Relaxed structures: amorphous Hf46Al26La15Zr13 oxynitride with 34% N

A learned potential made each cell by melting and quenching, and DFT then relaxed it at 0 K.

A cell of the glass, with its volume free (Al10Hf18La6N20O40Zr5), relaxed in r2SCAN+rVV10:
99
Lattice="10.8968 0 0 0 10.8968 0 0 0 10.8968" pbc="T T T"
O 1.122 2.013 0.084
N 8.04 4.186 0.118
O 7.529 7.232 0.121
O 3.885 8.662 0.199
N 3.426 4.33 0.277
N 6.191 0.135 0.674
La 5.74 2.579 0.717
Al 0.374 5.93 0.709
Hf 5.928 8.604 0.834
O 1.963 6.75 0.933
O 10.337 7.516 0.903
La 9.799 2.546 1.111
Hf 7.336 5.666 1.33
N 5.336 6.647 1.34
Zr 2.257 2.991 1.455
Zr 1.75 8.783 1.541
O 7.826 9.175 1.632
O 0.491 4.443 1.704
O 3.786 1.715 1.771
O 2.476 10.467 2.306
O 7.845 1.928 2.413
Hf 7.115 0.026 2.539
O 6.26 4.315 2.45
O 8.689 6.304 2.629
O 0.558 2.108 2.704
Zr 9.341 8.318 2.698
O 5.227 9.566 2.736
Al 4.085 0.234 2.788
N 0.388 8.808 3.11
La 4.251 5.529 3.283
O 5.627 1.141 3.526
O 9.022 10.436 3.523
N 2.632 3.658 3.651
O 9.271 3.979 3.7
O 2.89 7.867 3.701
Hf 7.359 3.356 3.881
La 0.795 0.242 3.99
Hf 0.569 3.766 4.007
O 0.363 5.92 4.051
Al 4.371 8.781 4.286
O 5.397 7.3 4.372
O 3.635 10.502 4.514
Hf 9.23 5.878 4.608
N 8.468 7.867 4.666
O 5.198 3.733 4.756
Hf 1.13 7.65 4.779
O 10.685 2.263 5.245
Al 5.964 1.105 5.274
N 7.375 5.251 5.261
Al 6.829 7.058 5.321
Hf 8.723 9.846 5.459
N 6.765 10.365 5.524
Hf 3.322 3.201 5.591
N 7.273 2.371 5.7
O 0.138 9.332 5.719
O 2.071 1.285 5.976
O 1.344 4.033 5.996
O 2.326 6.911 6.242
O 10.325 6.583 6.303
O 4.392 8.883 6.26
N 4.629 1.636 6.432
Hf 3.415 10.74 6.548
Hf 6.207 4.171 6.557
O 9.677 0.293 6.81
N 4.103 4.724 6.913
Hf 0.637 2.274 7.11
N 6.179 7.217 7.075
Hf 4.127 6.768 7.286
O 8.255 8.885 7.256
Hf 6.23 9.405 7.326
Zr 8.294 1.783 7.396
Al 0.252 10.026 7.427
Al 9.401 7.558 7.468
O 2.027 9.667 7.518
La 1.071 5.642 7.808
Al 5.214 1.358 8.131
O 9.931 3.036 8.13
O 7.462 3.664 8.061
N 6.932 0.582 8.349
O 2.012 3.318 8.282
O 10.566 8.587 8.336
O 0.631 0.645 8.447
N 4.418 10.573 8.545
N 8.659 6.367 8.588
O 2.808 7.281 8.908
Hf 3.758 3.958 9.093
Hf 6.732 6.873 9.091
N 4.954 5.849 9.197
Hf 9.013 4.535 9.271
N 5.015 2.554 9.407
Hf 2.85 9.282 9.384
N 6.404 8.883 9.54
Al 6.049 10.67 9.797
O 10.864 5.217 9.999
Al 0.594 0.525 10.229
La 9.293 9.029 10.271
N 1.312 9.757 10.597
O 9.789 0.405 10.783
Zr 3.807 6.407 10.887

A cell of the glass, with its volume free (Al11Hf18La6N21O40Zr5), relaxed in r2SCAN+rVV10:
101
Lattice="11.016 0 0 0 11.016 0 0 0 11.016" pbc="T T T"
Zr 3.237 3.353 0.117
O 6.937 1.542 0.231
O 9.863 0.921 0.511
N 4.223 5.193 0.518
Hf 5.051 0.746 0.841
N 6.345 7.337 0.8
O 2.917 0.889 0.952
Hf 8.523 2.688 0.992
N 10.092 7.807 1.109
Hf 9.556 9.812 1.135
N 7.66 4.566 1.234
Zr 2.459 9.805 1.317
Hf 0.643 1.7 1.499
O 2.257 7.733 1.488
Zr 9.629 5.854 1.636
O 4.452 9.834 1.712
O 1.837 3.393 1.751
O 0.564 10.579 1.813
O 7.686 9.574 1.937
O 4.432 3.096 2.065
N 10.236 3.191 2.202
Al 4.18 4.888 2.318
Hf 6.517 7.786 2.745
O 7.823 2.233 2.834
N 5.654 0.662 2.882
O 9.528 0.117 3.247
O 5.54 5.704 3.197
N 0.106 5.893 3.168
Hf 7.193 4.471 3.264
N 8.143 6.509 3.296
Zr 1.688 7.349 3.364
O 2.355 9.585 3.443
Al 4.806 2.141 3.507
Hf 1.155 4.154 3.503
N 2.836 5.375 3.46
Hf 7.436 11.003 3.529
O 0.635 1.645 3.708
O 4.573 7.965 3.661
Hf 4.453 10.118 3.776
Hf 9.538 2.104 4.032
O 10.973 8.566 3.998
Hf 0.514 10.552 4.058
O 3.558 1.112 4.235
O 5.738 3.374 4.339
Zr 9.688 7.117 4.546
N 6.492 9.486 4.469
O 8.542 3.978 4.673
Hf 4.165 6.314 4.895
O 7.894 1.118 5.26
N 2.412 7.379 5.386
O 1.618 3.838 5.631
O 1.84 10.662 5.633
O 10.502 5.762 5.781
O 10.442 10.85 5.813
O 10.156 2.73 5.896
Al 3.289 0.783 5.954
Al 9.487 4.402 6.204
O 8.808 7.907 6.194
Al 5.828 9.029 6.152
N 4.315 10.127 6.171
N 5.633 7.135 6.276
La 6.604 2.92 6.447
O 4.406 2.122 6.51
Al 3.146 3.342 6.571
Hf 2.732 8.967 6.672
N 3.83 5.028 6.755
Al 0.575 2.891 6.852
Al 0.707 0.176 7.05
N 1.955 1.727 7.158
N 8.017 4.953 7.158
La 1.39 5.997 7.199
La 8.525 10.803 7.206
Hf 7.485 6.977 7.294
O 6.86 9.091 7.644
Al 4.639 6.386 7.681
N 10.76 4.149 7.997
O 1.553 9.932 7.969
O 3.345 7.564 8.056
O 7.083 1.479 8.242
O 10.465 0.733 8.271
Hf 8.698 4.651 9.085
O 5.652 6.483 9.11
O 0.725 7.197 9.115
O 8.319 6.773 9.19
La 2.959 0.417 9.341
O 6.877 3.942 9.61
Al 6.347 2.209 9.681
O 2.258 4.714 9.747
Al 10.389 1.378 9.872
Hf 0.41 4.049 9.919
O 9.368 2.865 9.986
Hf 10.045 7.575 10.074
N 4.554 2.221 10.16
La 6.729 8.977 10.171
N 9.14 9.488 10.179
O 5.113 10.58 10.251
N 1.029 2.111 10.419
La 2.829 7.069 10.377
O 2.488 9.422 10.422
N 10.066 5.413 10.641
Hf 6.112 5.551 10.945

A cell of the glass, with its volume free (Al10Hf18La6N20O40Zr5), relaxed in r2SCAN+rVV10:
99
Lattice="11.0363 0 0 0 11.0363 0 0 0 11.0363" pbc="T T T"
O 7.203 6.055 0.037
Hf 5.421 10.326 0.02
N 7.557 3.103 0.311
O 0.936 4.357 0.425
Zr 2.219 9.794 0.386
O 9.588 5.857 0.694
O 5.438 7.992 0.792
La 8.15 8.258 0.837
N 3.193 2.602 0.919
Hf 5.349 2.882 0.89
O 3.851 5.8 1.125
Hf 9.095 1.985 1.223
O 9.112 10.908 1.201
N 3.847 10.547 1.53
Hf 7.862 4.974 1.623
Al 10.824 4.984 1.607
O 0.17 1.774 1.752
O 2.792 8.163 1.884
O 0.762 9.807 1.928
O 6.426 9.932 1.91
Al 3.545 1.188 2.152
O 9.508 3.84 2.245
O 5.923 4.464 2.388
Hf 4.609 8.783 2.503
O 5.198 1.702 2.691
Al 4.475 5.596 2.728
Hf 10.074 10.318 2.784
N 0.735 5.742 2.917
O 7.91 6.599 2.936
Zr 1.133 7.724 2.903
O 8.068 1.623 2.972
O 10.071 8.255 2.994
Zr 6.827 0.123 3.417
Al 0.763 1.755 3.358
O 2.475 1.33 3.571
N 4.827 7.028 3.803
N 3.426 4.681 3.936
O 8.312 9.816 3.95
O 10.618 0.687 4.128
Al 1.585 4.678 4.127
O 0.708 3.161 4.376
N 5.213 9.744 4.398
Hf 8.717 7.669 4.509
La 5.154 3.214 4.598
N 1.937 7.611 4.775
Al 5.528 8.09 5.09
O 6.09 1.113 5.224
O 1.359 10.387 5.201
La 9.527 3.517 5.325
O 9.732 6.132 5.302
Hf 3.486 6.113 5.47
Hf 2.354 1.14 5.699
O 10.052 8.736 5.849
O 7.239 3.48 5.905
Al 5.234 10.737 5.929
N 1.612 5.248 6.036
O 7.042 7.674 5.953
Hf 2.743 9.112 5.955
Hf 10.619 10.761 6.132
Hf 0.383 6.925 6.205
N 9.171 1.211 6.421
O 3.21 2.814 6.369
O 5.148 5.248 6.534
N 4.366 7.819 6.572
N 3.621 10.974 6.656
Hf 7.241 1.499 6.959
N 0.863 1.392 7.066
O 6.394 10.677 7.24
Al 6.433 4.26 7.334
Al 5.918 6.808 7.309
Zr 1.409 3.542 7.4
N 1.637 8.43 7.456
N 10.307 3.618 7.712
O 7.255 5.681 7.966
O 10.807 6.645 8.104
N 6.162 2.745 8.238
O 10.319 10.301 8.184
La 7.972 9.415 8.325
Zr 10.134 1.667 8.377
O 8.135 1.104 8.907
La 3.734 1.237 8.867
O 5.539 7.48 8.921
Hf 3.274 8.126 8.852
Hf 0.122 8.496 8.929
N 2.128 3.223 9.292
La 9.238 5.463 9.344
O 3.381 6.2 9.587
Al 6.96 2.138 9.787
O 9.299 7.994 9.758
N 3.9 9.83 9.784
N 1.601 8.274 10.192
O 7.155 9.609 10.31
O 1.652 0.45 10.376
O 10.226 2.185 10.424
O 4.96 4.279 10.51
N 5.566 1.258 10.615
Hf 5.27 6.38 10.624
Hf 2.874 4.598 10.765
Hf 1.186 2.245 11.024

A cell of the glass, with its volume free (Al10Hf19La6N22O41Zr6), relaxed in r2SCAN+rVV10:
104
Lattice="11.0711 0 0 0 11.0711 0 0 0 11.0711" pbc="T T T"
Hf 7.223 0.366 0.025
O 2.907 0.091 0.122
O 2.258 6.049 0.138
Hf 8.839 7.9 0.071
La 11.035 4.831 0.209
N 6.932 6.936 0.249
O 10.84 7.392 0.325
N 9.087 1.494 0.357
N 4.609 8.398 0.779
N 8.39 9.721 0.812
Al 2.256 1.814 0.956
O 1.901 8.807 1.027
Al 3.4 9.775 1.077
Zr 10.222 10.854 1.128
N 7.599 4.247 1.156
Hf 4.207 6.446 1.391
O 3.979 2.13 1.454
O 0.865 0.909 1.616
O 1.484 3.344 1.668
N 6.621 0.602 1.938
Hf 8.3 2.458 2.019
Hf 7.331 5.913 2.25
O 8.739 7.284 2.233
O 0.306 5.689 2.298
La 6.4 9.248 2.349
Hf 0.946 7.676 2.544
O 10.65 9.319 2.47
O 4.161 10.564 2.518
O 9.848 3.445 2.84
Al 1.747 4.725 2.767
N 2.871 6.149 2.883
O 5.566 6.668 2.873
O 9.613 0.839 3.016
Hf 5.077 1.419 3.04
Zr 0.367 2.088 3.322
Al 9.424 8.442 3.391
O 6.985 2.3 3.699
N 2.218 8.528 3.871
O 4.463 3.173 3.986
O 7.706 5.338 4.14
O 8.051 9.196 4.19
N 2.134 1.097 4.254
N 1.322 3.863 4.277
N 10.673 7.475 4.279
Hf 3.231 10.233 4.367
Al 2.815 2.878 4.62
La 10.205 5.182 4.608
Hf 3.567 7 4.694
O 4.867 0.536 5.037
Zr 6.735 3.779 4.983
O 4.67 8.691 5.032
La 8.676 0.418 5.133
O 10.706 1.885 5.399
Zr 0.769 8.517 5.656
O 8.35 3.044 5.92
O 5.118 5.937 5.912
N 2.137 10.029 6.049
La 6.987 7.782 6.125
Hf 1.288 0.765 6.272
N 2.203 7.077 6.29
O 2.834 2.62 6.355
O 5.502 3.26 6.425
O 10.637 10.513 6.382
O 8.521 6.197 6.657
Hf 4.565 1.47 6.883
O 8.075 9.919 6.948
Zr 10.155 2.983 7.12
N 11.067 4.783 7.148
O 10.668 8.046 7.309
Al 1.505 5.872 7.507
Hf 5.054 4.856 7.646
La 3.509 9.033 7.599
O 6.379 0.96 7.7
N 2.998 0.592 7.919
O 5.836 8.931 7.878
N 0.492 1.8 8.118
Hf 9.702 6.455 8.201
Hf 9.769 9.688 8.205
Hf 2.282 3.005 8.339
N 2.979 5.015 8.254
Al 6.892 10.365 8.284
O 6.81 4.093 8.486
O 4.393 2.879 8.576
Al 7.083 2.357 8.681
O 8.889 2.456 8.674
O 5.879 6.356 8.786
O 8.333 0.015 9.147
O 0.684 6.436 9.059
N 8.76 8.141 9.112
O 1.732 9.348 9.079
O 3.575 7.49 9.549
Zr 1.68 0.324 9.55
Al 9.64 1.182 9.681
O 9.077 5.44 9.931
Al 3.391 5.714 9.875
Hf 5.663 8.047 10.002
O 6.12 10.06 9.988
N 10.753 10.774 9.988
N 2.3 2.479 10.29
Hf 7.043 5.021 10.341
Hf 1.479 7.844 10.342
N 6.396 2.158 10.372
Hf 4.529 2.852 10.672
N 4.737 4.915 10.923

A cell of the glass, with its volume free (Al10Hf18La6N20O40Zr5), relaxed in r2SCAN+rVV10:
99
Lattice="10.9944 0 0 0 10.9944 0 0 0 10.9944" pbc="T T T"
Al 9.942 9.459 0.006
N 3.394 4.198 0.228
Hf 1 0.628 0.326
Hf 10.289 5.837 0.303
Hf 7.014 7.8 0.491
O 5.678 9.361 0.502
Zr 4.078 10.723 0.814
Hf 7.333 4.657 0.896
O 10.807 2.042 1.018
Al 4.247 5.576 1.14
O 3.354 7.09 1.148
N 8.608 6.616 1.167
O 4.43 1.987 1.29
N 5.943 6.173 1.381
O 10.304 10.407 1.46
Al 3.269 3.303 1.844
O 1.313 8.421 1.933
O 6.729 0.599 1.981
O 1.994 0.233 2.08
La 9.183 1.613 2.323
O 10.659 5.571 2.295
Al 5.911 2.125 2.354
N 7.302 3.294 2.376
O 4.155 4.64 2.712
N 4.24 9.706 2.676
O 7.196 8.2 2.757
O 1.909 3.122 2.868
Hf 3.133 7.983 2.998
Hf 0.416 9.896 3.04
Hf 6.296 9.975 2.991
Al 6.226 6.71 3.148
Hf 9.217 6.83 3.162
Zr 0.793 4.482 3.747
O 4.886 1.963 3.769
O 7.601 5.864 3.876
N 2.128 6.192 4.038
N 10.078 8.534 3.983
O 9.957 3.014 4.115
La 3.09 0.299 4.254
O 0.375 0.528 4.289
Al 3.817 5.432 4.3
N 4.818 7.098 4.263
O 1.948 9.09 4.295
O 7.845 10.594 4.484
O 5.378 10.322 4.815
O 10.326 5.869 4.973
La 8.066 3.993 5.11
Zr 0.707 7.566 5.111
Al 4.998 2.57 5.391
O 4.222 4.169 5.507
Al 6.677 0.261 5.684
Hf 10.903 1.905 5.722
N 1.174 3.702 5.655
O 6.635 2.046 5.839
Hf 9.136 9.443 5.877
O 7.601 7.899 5.961
Hf 5.511 8.437 5.965
O 3.809 1.552 6.196
O 9.486 0.475 6.407
N 0.082 8.943 6.51
O 9.678 3.437 6.799
O 1.464 6.512 6.818
O 3.712 9.01 6.769
Hf 2.672 3.102 6.929
O 6.458 10.103 6.994
Hf 0.075 4.968 7.077
N 1.219 1.459 7.331
O 5.248 6.995 7.347
O 7.215 5.056 7.475
Hf 3.092 7.302 7.691
Hf 7.983 7.081 7.845
N 8.899 9.078 8.071
N 9.832 6.274 8.224
N 4.256 3.552 8.299
Hf 9.816 0.292 8.426
Zr 10.868 8.171 8.382
N 1.402 4.144 8.475
La 2.647 10.653 8.5
Zr 5.466 5.141 8.636
La 8.34 3.28 8.891
N 1.944 8.312 8.9
O 8.029 0.935 9.012
Al 0.985 2.419 8.975
O 3.632 6.101 9.241
O 10.308 2.082 9.251
La 6.668 10.189 9.325
O 6.88 7.168 9.551
N 0.015 10.344 9.772
O 4.832 0.594 9.879
Al 2.389 4.922 9.863
N 2.269 1.717 10.097
Hf 4.372 2.602 10.11
N 6.237 3.943 10.232
O 1.242 5.931 10.715
O 10.702 7.877 10.748
O 9.098 4.304 10.838
N 2.62 9.923 10.839
Hf 1.888 7.992 10.992
O 8.236 9.36 10.975

A cell of the glass, with its volume free (Al11Hf18La6N21O40Zr5), relaxed in r2SCAN+rVV10:
101
Lattice="11.0259 0 0 0 11.0259 0 0 0 11.0259" pbc="T T T"
N 7.405 3.004 0.021
O 0.495 2.394 0.179
N 2.59 0.069 0.344
Hf 0.499 0.345 0.344
N 4.939 4.721 0.296
O 7.156 8.017 0.432
La 8.969 6.471 0.694
O 9.507 0.884 0.844
La 3.018 2.679 0.809
Hf 9.432 2.902 0.854
Hf 5.618 6.75 1.11
O 6.793 0.008 1.175
O 5.037 1.622 1.169
Al 6.371 3.929 1.225
O 2.247 4.774 1.404
Hf 4.376 10.751 1.398
O 3.36 7.016 1.496
Al 7.126 9.348 1.55
La 1.247 8.139 1.634
N 7.091 5.516 1.843
O 5.403 8.934 1.925
N 0.135 10.338 2.17
Al 9.339 10.924 2.329
Al 6.543 1.325 2.532
O 10.531 6.883 2.483
O 8.541 9.36 2.54
N 9.973 3.546 2.691
O 6.451 3.088 2.774
O 3.008 9.892 2.778
N 2.15 1.934 2.925
O 8.225 1.047 3.207
Zr 2.882 5.47 3.197
O 5.063 6.477 3.193
Al 0.579 2.865 3.336
O 5.312 0.41 3.45
Zr 4.156 8.32 3.498
Hf 1.387 0.087 3.683
O 4.187 4.133 3.95
Hf 6.359 4.916 3.892
Hf 10.238 5.402 3.923
O 2.411 7.385 3.889
N 1.348 4.382 4.161
O 8.263 5.785 4.331
N 11.007 1.459 4.521
Zr 9.104 2.319 4.737
Hf 2.919 2.758 4.905
La 9.872 8.574 4.922
O 0.871 9.811 5.236
Hf 4.705 0.069 5.306
O 2.764 0.601 5.274
O 7.187 3.408 5.277
N 4.73 9.038 5.255
N 0.005 6.644 5.405
N 9.921 4.068 5.701
O 7.725 9.198 5.679
N 6.007 5.824 5.793
N 4.532 2.328 6.195
Hf 0.867 4.936 6.266
Hf 6.321 7.821 6.303
Hf 8.154 4.97 6.375
O 2.803 5.802 6.351
N 8.672 1.318 6.491
La 2.377 8.196 6.455
O 6.094 0.148 6.726
N 1.868 3.063 6.696
La 0.613 0.859 6.87
Al 4.497 5.79 6.883
Zr 6.401 2.201 6.994
O 8.156 6.858 7.13
O 9.918 9.84 7.314
Hf 8.01 10.527 7.269
N 4.677 7.505 7.507
Hf 3.509 2.895 8.034
N 7.725 3.672 7.998
Al 8.822 2.144 8.194
O 0.887 8.106 8.201
O 4.633 4.726 8.276
O 0.281 5.288 8.285
O 6.972 8.804 8.372
O 3.336 9.675 8.446
O 10.515 2.282 8.563
O 2.523 1.292 8.765
Al 8.053 7.364 8.821
Al 10.564 9.123 8.767
N 7.895 0.734 8.987
N 5.362 2.294 8.991
Hf 4.989 8.678 9.06
Al 0.226 6.804 9.172
Hf 0.427 3.689 9.54
Hf 6.31 4.277 9.457
N 9.675 7.702 9.594
Al 3.214 10.963 9.626
O 2.439 3.991 9.719
O 7.211 6.072 9.691
O 0.186 10.38 9.756
Hf 6.498 1.184 10.318
O 4.953 10.569 10.295
O 4.496 7.314 10.367
O 1.257 6.69 10.602
O 10.019 4.466 10.688
Zr 3.125 5.768 10.773
